Relaxed surfaces of ZnMgO2 (P4/mmm)

Miller indices refer to the conventional cell with roughly a = 3.0 Å, c = 4.2 Å. A slab's termination, or an adsorbate's site, needn't be the most stable one. Unless it was free, the lattice is the bulk crystal's, which may come from another functional.

A (110) slab (7 Mg, 14 O and 7 Zn atoms), relaxed in r2SCAN:
28
Lattice="4.2346 0 0 0 4.2415 0 0 0 27.0446" pbc="T T F"
O 0 2.121 7.111
Zn 0 0 7.177
O 2.117 0 7.176
Mg 2.117 2.121 7.199
O 0 0 9.285
Mg 2.117 0 9.291
Zn 0 2.121 9.257
O 2.117 2.121 9.288
Zn 0 0 11.403
O 2.117 0 11.403
O 0 2.121 11.398
Mg 2.117 2.121 11.404
O 0 0 13.522
Mg 2.117 0 13.522
Zn 0 2.121 13.522
O 2.117 2.121 13.522
Zn 0 0 15.642
O 2.117 0 15.641
O 0 2.121 15.647
Mg 2.117 2.121 15.641
O 0 0 17.76
Mg 2.117 0 17.754
Zn 0 2.121 17.787
O 2.117 2.121 17.757
Mg 2.117 2.121 19.845
Zn 0 0 19.867
O 2.117 0 19.869
O 0 2.121 19.933

A (001) slab (4 Mg, 8 O and 4 Zn atoms), relaxed in r2SCAN with the first 8 atoms held:
16
Lattice="2.9992 0 0 0 2.9992 0 0 0 29.1412" pbc="T T F"
O 0 0 11.395
Mg 1.5 1.5 11.395
Zn 0 0 13.512
O 1.5 1.5 13.512
O 0 0 15.629
Mg 1.5 1.5 15.629
Zn 0 0 17.747
O 1.5 1.5 17.747
O 0 0 7.134
Mg 1.5 1.5 7.217
Zn 0 0 9.267
O 1.5 1.5 9.288
O 0 0 19.863
Mg 1.5 1.5 19.864
Zn 0 0 21.977
O 1.5 1.5 21.991
